Relaxed structures from a DFT study of S on Sn's site in free-standing monolayer SnS (puckered)

They can include metastable forms and reference structures, such as a clean host or a free molecule. Learned potentials proposed many of the starting structures, and made any amorphous part.

A slab (S51Sn49, charge +2), relaxed in r2SCAN+rVV10:
100
Lattice="19.7938 0 0 0 21.7673 0 0 0 19" pbc="T T F"
Sn 3.939 21.605 7.779
Sn 15.643 0.179 7.914
Sn 0.042 17.229 7.947
S 17.802 20.134 7.868
Sn 11.755 0.013 7.992
Sn 7.859 0.06 8.041
Sn 7.955 4.42 8.025
Sn 4.074 4.616 8.021
Sn 11.836 4.395 8.078
Sn 15.834 4.366 8.139
Sn 3.982 17.289 8.09
Sn 7.915 17.353 8.127
Sn 15.809 17.418 8.097
Sn 19.739 4.489 8.167
Sn 15.862 8.638 8.204
Sn 0.01 8.704 8.187
Sn 11.925 8.673 8.219
Sn 3.979 8.763 8.175
Sn 7.982 8.758 8.179
Sn 3.977 12.997 8.186
Sn 7.977 13.042 8.224
Sn 15.826 12.991 8.206
Sn 19.777 12.958 8.17
Sn 11.855 17.472 8.176
S 2.135 2.734 8.306
Sn 11.933 13.034 8.251
Sn 0.051 0.127 8.351
S 5.94 2.743 8.384
S 1.954 20.002 8.427
S 13.811 20.098 8.446
S 9.881 2.624 8.49
S 13.823 2.637 8.49
S 17.881 2.59 8.544
S 5.871 20.049 8.492
S 9.801 20.055 8.502
S 13.903 6.879 8.624
S 17.859 6.883 8.628
S 1.994 7.005 8.608
S 5.993 7.035 8.584
S 9.925 6.97 8.627
S 1.974 11.266 8.649
S 1.97 15.582 8.567
S 5.95 15.585 8.591
S 9.911 15.7 8.649
S 17.782 15.675 8.552
S 5.98 11.315 8.663
S 9.983 11.315 8.689
S 13.869 11.264 8.69
S 17.785 11.269 8.663
S 13.887 15.788 8.694
S 2.096 1.828 10.176
Sn 17.928 19.577 10.207
S 3.799 0.634 10.3
S 11.816 0.427 10.541
S 15.76 0.433 10.479
S 19.761 17.937 10.494
S 7.797 0.527 10.56
S 7.904 4.746 10.599
S 11.878 4.73 10.639
S 4.006 4.839 10.569
S 3.941 17.793 10.605
S 0.072 4.709 10.693
S 15.882 4.661 10.696
S 15.858 9.042 10.746
S 3.992 9.126 10.725
S 7.968 9.14 10.731
S 19.788 9.088 10.734
S 3.945 13.472 10.728
S 15.834 13.499 10.738
S 19.769 13.458 10.701
S 7.845 17.899 10.659
S 11.85 18.014 10.684
S 15.995 18.204 10.67
S 11.92 9.051 10.77
S 7.963 13.5 10.758
S 11.93 13.554 10.79
Sn 5.903 2.425 10.929
S 19.189 21.51 10.923
Sn 9.801 2.199 11.028
Sn 13.759 2.182 11.019
Sn 2.033 19.617 10.975
Sn 5.88 19.564 11.029
Sn 13.728 19.896 11.018
Sn 17.657 2.149 11.066
Sn 2.004 6.484 11.141
Sn 5.949 6.548 11.113
Sn 9.902 6.466 11.145
Sn 1.976 15.161 11.122
Sn 5.949 15.212 11.147
Sn 17.822 15.2 11.107
Sn 9.819 19.686 11.061
Sn 13.875 6.431 11.155
Sn 17.885 6.418 11.168
Sn 1.984 10.818 11.191
Sn 9.954 10.824 11.22
Sn 13.897 10.775 11.221
Sn 17.815 10.799 11.204
Sn 5.976 10.855 11.2
Sn 13.887 15.238 11.211
Sn 9.915 15.262 11.19

A slab (S51Sn49), relaxed in r2SCAN+rVV10:
100
Lattice="19.7938 0 0 0 21.7673 0 0 0 19" pbc="T T F"
S 1.982 7.097 7.584
S 1.983 3.032 7.664
Sn 4.146 8.935 7.844
Sn 19.61 8.938 7.845
Sn 4.17 4.58 7.879
Sn 19.589 4.58 7.875
Sn 11.877 8.728 8.147
Sn 8.043 8.855 8.104
Sn 15.712 8.854 8.103
Sn 7.889 4.27 8.211
Sn 11.878 4.324 8.215
Sn 15.866 4.269 8.208
Sn 7.949 13.118 8.242
Sn 15.803 13.121 8.244
Sn 0.017 13.21 8.198
Sn 3.945 13.21 8.198
Sn 11.876 13.152 8.24
S 6.017 7.143 8.394
S 17.739 7.144 8.393
Sn 11.879 17.143 8.381
Sn 0.004 17.534 8.377
Sn 3.96 17.535 8.378
Sn 7.874 17.489 8.371
Sn 15.881 17.487 8.371
Sn 7.953 21.601 8.376
Sn 15.804 21.6 8.376
Sn 11.878 21.715 8.421
Sn 0.105 0.048 8.525
Sn 3.855 0.054 8.528
S 1.981 11.405 8.467
S 9.898 7.01 8.563
S 13.858 7.01 8.561
S 5.825 11.31 8.56
S 17.933 11.309 8.56
S 9.861 11.359 8.638
S 13.893 11.361 8.638
S 5.789 2.641 8.699
S 9.891 2.607 8.694
S 13.865 2.606 8.692
S 17.969 2.642 8.695
S 9.908 15.398 8.734
S 13.85 15.395 8.734
S 5.926 15.712 8.739
S 17.83 15.713 8.739
S 1.982 15.75 8.744
S 6.165 19.741 8.817
S 17.588 19.738 8.817
S 1.982 19.924 8.881
S 9.962 19.938 8.864
S 13.795 19.939 8.864
S 1.975 1.842 9.36
Sn 1.981 6.88 9.978
S 0.221 5.142 10.389
S 3.741 5.143 10.392
S 0.279 8.834 10.421
S 3.684 8.835 10.418
S 7.841 4.894 10.682
S 11.878 4.856 10.723
S 15.915 4.892 10.679
S 7.902 9.228 10.654
S 11.878 9.173 10.677
S 15.853 9.228 10.652
S 0.039 13.509 10.745
S 3.924 13.508 10.745
S 7.756 13.322 10.812
S 11.876 13.316 10.8
S 16.001 13.323 10.813
S 7.923 0.49 10.871
S 11.879 0.522 10.92
S 15.836 0.492 10.87
Sn 5.902 6.728 10.942
Sn 17.855 6.726 10.94
Sn 1.982 10.832 10.95
S 8.098 17.537 10.906
S 15.656 17.534 10.906
S 11.878 17.559 10.932
S 3.991 17.837 10.933
S 19.766 17.836 10.932
S 4.236 0.014 11.043
S 19.52 0.012 11.04
Sn 9.869 6.578 11.099
Sn 13.888 6.578 11.097
Sn 6.082 11.075 11.067
Sn 17.674 11.073 11.066
Sn 5.848 2.077 11.24
Sn 17.912 2.078 11.236
Sn 9.89 2.242 11.242
Sn 13.868 2.242 11.241
Sn 9.963 10.941 11.166
Sn 13.793 10.941 11.166
Sn 9.865 15.143 11.266
Sn 13.893 15.144 11.266
Sn 1.981 15.263 11.251
Sn 5.868 15.276 11.252
Sn 17.89 15.276 11.252
Sn 9.901 19.333 11.361
Sn 13.855 19.333 11.361
Sn 1.982 19.576 11.416
Sn 5.919 19.674 11.362
Sn 17.838 19.671 11.362

A slab (S51Sn49), relaxed in r2SCAN+rVV10:
100
Lattice="19.7938 0 0 0 21.7673 0 0 0 19" pbc="T T F"
Sn 3.942 13.036 7.945
Sn 7.923 13.012 7.895
Sn 11.911 13.031 7.884
Sn 15.86 13.072 7.917
Sn 7.894 17.388 7.924
Sn 11.837 17.381 7.875
Sn 15.799 17.405 7.893
Sn 3.937 21.761 7.939
Sn 11.852 0.037 7.998
Sn 7.905 0.106 8.031
Sn 7.953 4.441 8.024
Sn 11.907 4.375 8.033
Sn 15.913 8.617 8.031
Sn 3.951 8.724 8.025
Sn 7.955 8.731 7.954
Sn 11.926 8.699 7.98
Sn 19.79 13.066 7.959
Sn 3.952 17.4 7.964
Sn 0.003 17.463 7.968
Sn 15.786 21.728 8.002
Sn 15.859 4.343 8.142
Sn 0.008 8.683 8.063
Sn 19.681 21.744 8.144
Sn 3.964 4.484 8.154
S 9.902 11.285 8.335
S 13.91 11.311 8.339
S 13.764 15.62 8.274
S 9.849 15.659 8.319
S 17.842 15.721 8.347
Sn 0.005 4.364 8.369
S 5.955 7.008 8.439
S 9.933 6.994 8.441
S 1.963 11.313 8.415
S 5.923 11.306 8.377
S 17.817 11.349 8.41
S 1.98 15.695 8.387
S 5.928 15.652 8.351
S 17.701 19.912 8.364
S 13.805 20.028 8.379
S 1.995 20.08 8.441
S 9.84 20.098 8.389
S 13.859 2.624 8.501
S 5.944 2.748 8.472
S 9.91 2.668 8.46
S 17.912 6.837 8.543
S 13.905 6.954 8.472
S 5.909 20.124 8.459
S 17.851 2.628 8.631
S 1.969 7.008 8.564
S 2.154 2.541 8.841
S 7.92 13.473 10.42
S 11.864 13.462 10.401
S 15.833 13.578 10.433
S 15.718 17.713 10.406
S 11.81 17.83 10.406
S 11.851 0.425 10.537
S 15.767 0.369 10.548
S 4.073 0.482 10.536
S 3.974 9.198 10.545
S 7.944 9.195 10.472
S 11.916 9.196 10.493
S 15.873 9.155 10.526
S 3.955 13.497 10.471
S 19.787 13.535 10.479
S 3.981 17.821 10.495
S 7.906 17.835 10.463
S 0.025 17.903 10.504
S 7.924 0.531 10.563
S 11.898 4.831 10.563
S 7.942 4.858 10.56
S 4.026 4.989 10.644
S 19.773 9.201 10.576
S 19.531 0.072 10.659
S 15.837 4.797 10.668
S 2.57 1.931 10.767
S 0.065 4.802 10.848
Sn 13.858 15.311 10.826
Sn 5.972 10.926 10.922
Sn 9.932 10.942 10.882
Sn 13.89 10.924 10.882
Sn 17.809 10.939 10.949
Sn 1.977 15.244 10.916
Sn 5.946 15.21 10.883
Sn 9.916 15.187 10.854
Sn 17.798 15.308 10.882
Sn 13.849 19.483 10.9
Sn 9.895 19.586 10.901
Sn 17.836 19.676 10.945
Sn 13.838 2.128 11.015
Sn 9.935 2.214 10.99
Sn 6.027 2.328 10.993
Sn 9.935 6.578 10.978
Sn 13.881 6.551 11.018
Sn 5.996 6.68 10.995
Sn 1.977 10.933 10.955
Sn 5.952 19.503 10.95
Sn 1.987 19.603 10.966
Sn 17.811 1.97 11.125
Sn 17.84 6.511 11.105
Sn 2.019 6.625 11.117

A slab (S51Sn49), relaxed in r2SCAN+rVV10:
100
Lattice="19.7938 0 0 0 21.7673 0 0 0 19" pbc="T T F"
S 1.979 7.099 7.582
S 1.983 3.03 7.659
Sn 4.146 8.935 7.832
Sn 19.614 8.929 7.837
Sn 4.172 4.575 7.876
Sn 19.586 4.574 7.872
Sn 11.88 8.73 8.134
Sn 8.045 8.855 8.091
Sn 15.716 8.854 8.095
Sn 7.891 4.266 8.201
Sn 11.879 4.321 8.207
Sn 15.867 4.267 8.203
Sn 7.95 13.122 8.236
Sn 15.811 13.119 8.239
Sn 0.016 13.214 8.195
Sn 3.947 13.213 8.193
Sn 11.88 13.161 8.229
S 6.018 7.144 8.383
S 17.74 7.14 8.385
Sn 11.881 17.152 8.382
Sn 0.003 17.537 8.381
Sn 3.959 17.537 8.379
Sn 7.874 17.494 8.375
Sn 15.882 17.494 8.379
Sn 7.956 21.602 8.377
Sn 15.803 21.605 8.378
Sn 11.88 21.718 8.42
Sn 0.108 0.052 8.526
Sn 3.858 0.052 8.524
S 9.9 7.011 8.55
S 1.98 11.409 8.456
S 13.859 7.011 8.551
S 5.825 11.314 8.55
S 17.932 11.313 8.553
S 9.862 11.365 8.628
S 13.897 11.363 8.629
S 5.79 2.636 8.689
S 9.891 2.604 8.687
S 13.866 2.605 8.689
S 17.966 2.636 8.691
S 9.91 15.403 8.731
S 13.854 15.406 8.733
S 5.925 15.717 8.739
S 17.831 15.717 8.741
S 1.981 15.753 8.745
S 6.172 19.738 8.822
S 17.589 19.743 8.823
S 1.982 19.927 8.885
S 9.964 19.939 8.865
S 13.795 19.94 8.865
S 1.988 1.843 9.357
Sn 1.982 6.879 9.976
S 0.223 5.14 10.381
S 3.744 5.143 10.386
S 0.276 8.835 10.412
S 3.686 8.837 10.406
S 7.902 9.226 10.64
S 15.855 9.224 10.644
S 7.844 4.893 10.67
S 11.879 4.858 10.713
S 15.913 4.893 10.673
S 11.878 9.174 10.664
S 0.039 13.508 10.743
S 3.923 13.507 10.741
S 7.755 13.323 10.806
S 11.881 13.32 10.792
S 16.003 13.322 10.809
S 7.923 0.495 10.87
S 11.878 0.526 10.919
S 15.835 0.496 10.872
Sn 5.908 6.731 10.933
Sn 17.856 6.726 10.934
Sn 1.983 10.825 10.936
S 8.102 17.535 10.91
S 15.659 17.54 10.914
S 11.88 17.563 10.933
S 3.991 17.839 10.935
S 19.766 17.839 10.936
S 4.238 0.015 11.038
S 19.523 0.018 11.04
Sn 9.87 6.58 11.086
Sn 13.889 6.58 11.088
Sn 6.082 11.074 11.055
Sn 17.675 11.072 11.058
Sn 5.845 2.08 11.233
Sn 17.913 2.082 11.234
Sn 9.889 2.247 11.238
Sn 13.867 2.247 11.239
Sn 9.961 10.941 11.153
Sn 13.796 10.939 11.154
Sn 9.864 15.146 11.26
Sn 13.892 15.143 11.261
Sn 1.982 15.261 11.25
Sn 5.868 15.274 11.25
Sn 17.889 15.274 11.252
Sn 9.905 19.335 11.363
Sn 13.854 19.337 11.364
Sn 1.981 19.578 11.418
Sn 5.918 19.673 11.366
Sn 17.84 19.677 11.368

A slab (S51Sn49, charge +1, net moment 1 μB), relaxed in r2SCAN+rVV10:
100
Lattice="19.7938 0 0 0 21.7673 0 0 0 19" pbc="T T F"
S 1.967 7.105 7.618
S 1.959 3.023 7.695
Sn 4.126 8.894 7.835
Sn 4.152 4.583 7.866
Sn 19.58 4.572 7.892
Sn 19.605 8.963 7.902
Sn 8.044 8.818 8.098
Sn 7.909 4.286 8.159
Sn 11.913 4.327 8.203
Sn 15.896 4.277 8.216
Sn 11.891 8.71 8.176
Sn 15.703 8.855 8.161
Sn 7.943 13.045 8.238
Sn 3.946 13.174 8.199
Sn 8.02 21.705 8.198
Sn 0.01 13.211 8.256
Sn 11.859 13.16 8.305
Sn 15.789 13.165 8.327
Sn 7.919 17.447 8.291
Sn 3.963 17.473 8.3
Sn 11.943 21.736 8.326
Sn 3.814 0.085 8.41
S 6.005 7.102 8.384
Sn 11.861 17.189 8.411
Sn 0.005 17.52 8.386
Sn 15.88 17.478 8.398
S 6.101 19.869 8.4
Sn 15.833 21.586 8.364
Sn 0.086 0.034 8.51
S 17.723 7.179 8.45
S 1.98 11.399 8.513
S 5.805 2.633 8.626
S 9.905 2.596 8.635
S 9.912 6.987 8.568
S 13.872 6.982 8.605
S 5.839 11.289 8.561
S 17.912 11.332 8.642
S 13.901 2.609 8.675
S 17.986 2.627 8.701
S 9.864 11.307 8.664
S 13.843 11.425 8.724
S 5.963 15.707 8.704
S 9.98 19.991 8.729
S 13.792 15.396 8.793
S 9.821 15.51 8.815
S 2.003 15.735 8.764
S 17.836 15.704 8.794
S 17.587 19.69 8.834
S 1.992 19.926 8.823
S 13.817 19.934 8.847
S 1.922 1.833 9.39
Sn 1.981 6.865 10.013
S 0.207 5.139 10.414
S 3.733 5.108 10.388
S 3.707 8.816 10.426
S 0.293 8.825 10.477
S 7.846 4.851 10.645
S 7.913 0.416 10.745
S 11.873 4.803 10.726
S 15.933 4.858 10.705
S 11.881 9.134 10.716
S 7.887 9.168 10.655
S 15.814 9.255 10.721
S 11.901 0.515 10.841
S 7.758 13.276 10.816
S 0.063 13.521 10.813
S 3.957 13.501 10.752
S 15.866 0.484 10.86
Sn 5.903 6.69 10.938
S 11.767 13.36 10.879
S 15.987 13.369 10.903
S 15.617 17.516 10.941
S 11.821 17.662 10.947
S 0.018 17.845 10.942
S 4.079 17.911 10.856
S 7.948 17.873 10.851
Sn 5.947 19.69 10.86
S 4.298 21.762 10.946
Sn 17.859 6.707 10.994
Sn 2.007 10.797 10.994
S 19.535 21.743 11.036
Sn 9.867 6.534 11.107
Sn 13.889 6.525 11.137
Sn 6.069 11.004 11.071
Sn 17.641 11.104 11.147
Sn 5.904 2.088 11.158
Sn 17.936 2.072 11.245
Sn 9.91 2.211 11.175
Sn 13.9 2.235 11.226
Sn 9.943 10.882 11.193
Sn 13.774 10.906 11.241
Sn 5.901 15.232 11.224
Sn 9.848 15.058 11.325
Sn 2.008 15.247 11.276
Sn 13.898 15.235 11.327
Sn 17.906 15.296 11.314
Sn 9.927 19.552 11.266
Sn 13.841 19.376 11.367
Sn 1.996 19.625 11.371
Sn 17.86 19.661 11.382

A slab (S51Sn49, charge +1, net moment 1 μB), relaxed in r2SCAN+rVV10:
100
Lattice="19.7938 0 0 0 21.7673 0 0 0 19" pbc="T T F"
Sn 3.945 21.695 7.859
Sn 11.806 0.025 8.004
Sn 7.889 0.084 8.043
Sn 15.71 0.064 7.955
Sn 7.97 4.44 8.025
Sn 3.956 17.349 8.032
Sn 0.004 17.379 7.994
Sn 7.895 17.371 8.032
Sn 11.838 17.409 8.014
Sn 15.792 17.391 7.98
Sn 15.848 4.343 8.144
Sn 11.887 4.376 8.073
Sn 4.037 4.561 8.091
Sn 15.89 8.625 8.121
Sn 0.013 8.688 8.134
Sn 3.963 8.742 8.111
Sn 7.973 8.74 8.074
Sn 11.929 8.691 8.101
Sn 3.951 13.021 8.079
Sn 7.938 13.029 8.064
Sn 11.913 13.025 8.064
Sn 15.848 13.028 8.06
Sn 19.786 13.018 8.074
S 17.741 20.021 8.121
Sn 19.742 0.02 8.154
Sn 19.764 4.428 8.254
S 5.959 2.752 8.428
S 1.98 20.051 8.427
S 13.802 20.055 8.404
S 13.854 2.611 8.512
S 9.9 2.652 8.482
S 5.972 7.019 8.52
S 9.937 6.98 8.541
S 1.968 11.289 8.543
S 5.939 11.308 8.525
S 9.932 11.303 8.516
S 13.889 11.287 8.514
S 17.807 11.307 8.54
S 5.932 15.622 8.478
S 1.959 15.66 8.497
S 9.868 15.669 8.482
S 13.815 15.681 8.464
S 17.81 15.696 8.453
S 5.891 20.095 8.48
S 9.824 20.074 8.451
S 2.141 2.632 8.551
S 17.86 2.601 8.576
S 13.9 6.926 8.554
S 17.89 6.854 8.588
S 1.983 6.993 8.594
S 3.942 0.591 10.426
S 11.833 0.428 10.547
S 15.794 0.359 10.523
S 2.317 1.902 10.474
S 11.827 17.893 10.538
S 15.804 17.898 10.513
S 19.756 17.965 10.532
S 7.865 0.53 10.569
S 7.932 4.811 10.58
S 11.9 4.772 10.617
S 4.025 4.896 10.618
S 11.914 9.133 10.633
S 15.869 9.097 10.639
S 3.978 9.155 10.647
S 7.953 9.165 10.609
S 3.943 13.492 10.612
S 7.93 13.484 10.594
S 11.891 13.504 10.593
S 15.829 13.54 10.584
S 19.775 13.502 10.599
S 3.955 17.818 10.554
S 7.874 17.869 10.567
Sn 17.807 19.692 10.611
S 15.856 4.736 10.681
S 19.783 9.14 10.664
S 19.466 21.76 10.713
S 0.069 4.729 10.763
Sn 13.814 2.126 11.03
Sn 9.885 2.205 11.017
Sn 5.993 2.393 10.964
Sn 1.971 15.208 11.034
Sn 5.94 15.217 11.021
Sn 9.905 15.219 11.02
Sn 13.852 15.261 11.004
Sn 17.803 15.259 10.998
Sn 5.911 19.538 10.995
Sn 1.992 19.622 10.971
Sn 9.866 19.627 10.984
Sn 13.811 19.624 10.952
Sn 17.778 2.037 11.086
Sn 17.863 6.449 11.141
Sn 2.012 6.532 11.135
Sn 9.935 6.521 11.069
Sn 13.89 6.491 11.093
Sn 5.978 6.608 11.065
Sn 13.896 10.85 11.053
Sn 1.979 10.872 11.083
Sn 5.969 10.887 11.066
Sn 9.937 10.884 11.055
Sn 17.815 10.868 11.08

A slab (S51Sn49, charge +1, net moment 1 μB), relaxed in HSE06:
100
Lattice="19.8228 0 0 0 22.1929 0 0 0 19" pbc="T T F"
Sn 3.933 22.074 7.856
Sn 15.718 0.054 8.006
Sn 15.811 17.727 8.041
Sn 19.817 17.7 8.038
Sn 11.81 0.02 8.052
Sn 7.885 0.073 8.078
Sn 11.912 4.45 8.124
Sn 7.998 4.534 8.06
Sn 4.06 4.657 8.11
Sn 7.996 8.913 8.131
Sn 3.953 13.262 8.134
Sn 7.95 13.279 8.126
Sn 11.931 13.275 8.131
Sn 15.866 13.267 8.125
Sn 19.808 13.253 8.132
Sn 3.951 17.67 8.085
Sn 7.899 17.691 8.077
Sn 11.849 17.741 8.072
S 17.766 20.441 8.125
Sn 19.767 0.004 8.244
Sn 15.886 4.408 8.216
Sn 0.001 8.84 8.185
Sn 15.913 8.775 8.178
Sn 3.969 8.909 8.159
Sn 11.959 8.85 8.163
Sn 19.801 4.486 8.306
S 5.987 2.853 8.402
S 1.969 20.445 8.435
S 13.809 20.473 8.412
S 2.188 2.725 8.539
S 9.918 2.726 8.472
S 13.879 2.677 8.518
S 9.962 7.145 8.549
S 5.993 7.193 8.515
S 1.968 11.527 8.549
S 13.905 11.534 8.542
S 5.948 11.553 8.534
S 9.951 11.554 8.534
S 5.931 15.945 8.487
S 1.948 15.983 8.51
S 9.879 15.995 8.497
S 13.836 16.018 8.485
S 17.827 16.025 8.475
S 5.889 20.496 8.478
S 9.824 20.492 8.451
S 17.898 2.655 8.615
S 17.905 7.011 8.6
S 13.924 7.072 8.569
S 1.985 7.153 8.587
S 17.828 11.542 8.557
S 3.95 0.642 10.392
S 2.334 1.939 10.439
S 15.793 0.374 10.568
S 11.835 0.46 10.587
S 7.859 0.573 10.591
S 7.952 4.929 10.609
S 4.041 5.023 10.628
S 7.936 13.772 10.648
S 15.849 13.822 10.639
S 19.799 13.777 10.649
S 3.949 18.181 10.597
S 7.873 18.239 10.6
S 11.834 18.275 10.584
S 15.831 18.295 10.568
S 19.772 18.347 10.57
Sn 17.833 20.045 10.589
S 15.881 4.84 10.742
S 11.916 4.876 10.661
S 11.934 9.332 10.687
S 15.888 9.291 10.689
S 19.815 9.331 10.708
S 3.985 9.352 10.688
S 7.969 9.37 10.659
S 3.943 13.775 10.659
S 11.907 13.8 10.653
S 0.069 4.865 10.798
S 19.425 22.125 10.797
Sn 5.984 2.436 10.926
Sn 9.884 2.249 10.997
Sn 13.82 2.156 11.027
Sn 5.999 6.729 11.047
Sn 1.967 15.485 11.039
Sn 5.943 15.504 11.024
Sn 9.911 15.515 11.028
Sn 13.869 15.549 11.014
Sn 17.827 15.533 11.01
Sn 5.905 19.907 10.99
Sn 1.996 19.993 10.971
Sn 9.863 20.004 10.975
Sn 13.815 20.02 10.955
Sn 17.78 2.027 11.111
Sn 9.952 6.634 11.066
Sn 13.909 6.596 11.099
Sn 17.884 6.571 11.144
Sn 2.022 6.662 11.118
Sn 13.917 11.046 11.069
Sn 1.981 11.067 11.08
Sn 5.977 11.089 11.065
Sn 9.956 11.087 11.063
Sn 17.839 11.056 11.087

A slab (S51Sn49), relaxed in HSE06:
100
Lattice="19.8228 0 0 0 22.1929 0 0 0 19" pbc="T T F"
Sn 7.93 13.239 7.922
Sn 11.92 13.271 7.917
Sn 7.896 17.696 7.939
Sn 11.84 17.685 7.898
Sn 15.808 17.718 7.933
Sn 3.929 22.147 7.915
Sn 11.865 0.017 8.018
Sn 7.909 0.095 8.042
Sn 7.989 4.532 8.033
Sn 7.974 8.896 7.985
Sn 11.957 8.858 8.011
Sn 3.944 13.265 7.972
Sn 15.881 13.314 7.955
Sn 19.818 13.301 7.992
Sn 3.955 17.71 7.979
Sn 19.82 17.784 8.001
Sn 15.795 22.118 8.025
Sn 11.941 4.445 8.056
Sn 0.002 8.832 8.093
Sn 15.939 8.769 8.056
Sn 3.957 8.882 8.052
Sn 15.9 4.405 8.179
Sn 3.997 4.585 8.154
Sn 19.689 22.119 8.172
S 9.914 11.511 8.312
S 13.926 11.556 8.33
S 13.773 15.928 8.254
S 5.933 15.959 8.323
S 9.849 15.962 8.299
S 17.863 16.04 8.336
S 17.718 20.301 8.342
S 9.934 2.739 8.423
S 5.978 2.843 8.418
Sn 0.013 4.429 8.389
S 5.969 7.165 8.412
S 9.96 7.156 8.419
S 1.964 11.54 8.396
S 5.925 11.529 8.355
S 17.843 11.582 8.396
S 1.977 16.012 8.367
S 13.813 20.42 8.356
S 1.99 20.468 8.407
S 5.909 20.535 8.428
S 9.846 20.51 8.358
S 13.89 2.687 8.478
S 17.926 6.994 8.524
S 13.933 7.099 8.452
S 1.971 7.154 8.535
S 17.894 2.681 8.624
S 2.191 2.633 8.783
S 7.922 13.732 10.44
S 11.87 13.735 10.426
S 15.716 18.051 10.435
S 11.806 18.179 10.42
S 11.86 0.45 10.548
S 4.062 0.557 10.492
S 15.892 9.349 10.544
S 7.957 9.386 10.496
S 11.938 9.391 10.516
S 3.958 13.77 10.489
S 19.815 13.81 10.504
S 15.851 13.859 10.464
S 3.989 18.173 10.501
S 7.902 18.2 10.466
S 0.028 18.274 10.531
S 15.777 0.372 10.563
S 7.926 0.568 10.561
S 11.92 4.935 10.577
S 7.966 4.973 10.562
S 4.04 5.093 10.64
S 3.977 9.381 10.565
S 19.806 9.388 10.597
S 19.534 0.035 10.686
S 2.556 1.978 10.701
S 15.864 4.901 10.692
Sn 5.952 15.483 10.848
Sn 9.917 15.454 10.826
Sn 13.865 15.593 10.8
Sn 9.947 2.249 10.943
Sn 6.039 2.384 10.932
S 0.056 4.932 10.851
Sn 9.96 6.692 10.946
Sn 1.981 11.122 10.928
Sn 5.979 11.115 10.893
Sn 9.948 11.14 10.852
Sn 13.912 11.12 10.864
Sn 17.834 11.127 10.925
Sn 1.98 15.52 10.887
Sn 17.821 15.584 10.862
Sn 13.851 19.828 10.868
Sn 5.946 19.871 10.913
Sn 9.893 19.947 10.858
Sn 1.998 19.958 10.927
Sn 17.854 20.048 10.918
Sn 13.853 2.147 10.982
Sn 13.905 6.657 10.99
Sn 6.014 6.79 10.957
Sn 17.83 1.959 11.102
Sn 17.858 6.631 11.08
Sn 2.026 6.74 11.079

A slab (S51Sn49, charge -1, net moment 1 μB), relaxed in r2SCAN+rVV10:
100
Lattice="19.7938 0 0 0 21.7673 0 0 0 19" pbc="T T F"
S 1.993 3.026 7.687
Sn 4.149 4.591 7.983
Sn 19.623 4.606 7.955
Sn 15.839 4.341 8.145
Sn 15.766 21.733 8.06
Sn 7.868 4.312 8.199
Sn 11.843 4.397 8.183
Sn 3.979 8.823 8.237
Sn 19.791 8.797 8.201
Sn 15.821 17.404 8.231
Sn 7.898 21.601 8.22
Sn 11.821 21.733 8.181
Sn 0.165 0.092 8.327
Sn 7.941 8.818 8.295
Sn 11.862 8.764 8.275
Sn 15.806 8.805 8.252
Sn 15.826 13.038 8.293
Sn 0.003 13.103 8.317
Sn 11.88 13.115 8.342
Sn 11.895 17.266 8.268
Sn 0.002 17.435 8.273
Sn 7.905 17.425 8.329
S 17.674 19.904 8.289
Sn 3.89 0.022 8.43
Sn 3.961 13.146 8.359
Sn 7.924 13.148 8.362
Sn 3.96 17.489 8.361
S 13.837 2.646 8.549
S 17.875 2.62 8.486
S 1.997 7.058 8.534
S 5.846 2.598 8.572
S 9.878 2.643 8.589
S 13.845 7.02 8.622
S 17.811 7.061 8.613
S 13.806 20.026 8.585
S 9.876 7.011 8.651
S 5.965 7.1 8.666
S 13.899 11.276 8.728
S 17.839 11.341 8.721
S 1.987 11.381 8.736
S 10.018 15.494 8.737
S 17.803 15.695 8.698
S 6.141 19.727 8.73
S 1.975 19.933 8.731
S 9.921 19.964 8.686
S 5.927 11.401 8.77
S 9.88 11.384 8.767
S 13.879 15.591 8.763
S 1.959 15.725 8.787
S 5.914 15.702 8.784
S 2.044 1.794 9.348
S 0.047 4.745 10.489
S 3.921 4.774 10.52
S 15.834 0.429 10.597
S 7.916 0.469 10.71
S 11.863 0.484 10.69
S 7.877 4.783 10.716
S 11.879 4.798 10.711
S 15.861 4.791 10.662
S 0.018 9.136 10.744
Sn 17.801 19.727 10.75
S 15.863 9.107 10.793
S 3.95 9.163 10.782
S 7.919 9.174 10.835
S 11.866 9.151 10.812
S 15.872 13.462 10.825
S 19.777 13.529 10.845
S 8.13 17.598 10.849
S 11.935 17.831 10.781
S 15.803 17.913 10.762
S 19.678 17.96 10.802
S 19.451 0.025 10.856
S 11.96 13.387 10.878
S 3.933 13.557 10.893
S 7.902 13.55 10.896
S 3.948 17.892 10.895
S 4.228 0.005 10.954
Sn 17.847 2.138 11.026
Sn 1.972 6.452 11.039
Sn 5.845 2.094 11.121
Sn 9.865 2.2 11.12
Sn 13.849 2.185 11.071
Sn 13.886 6.528 11.133
Sn 17.9 6.462 11.103
Sn 13.834 19.637 11.13
Sn 5.852 6.466 11.152
Sn 9.863 6.513 11.159
Sn 17.822 10.837 11.238
Sn 1.97 10.864 11.247
Sn 17.798 15.26 11.23
Sn 9.911 19.473 11.218
Sn 5.929 10.882 11.275
Sn 9.909 10.909 11.281
Sn 13.86 10.88 11.251
Sn 13.866 15.148 11.284
Sn 1.961 15.262 11.298
Sn 5.938 15.313 11.313
Sn 9.891 15.289 11.28
Sn 1.975 19.664 11.277
Sn 5.921 19.687 11.278
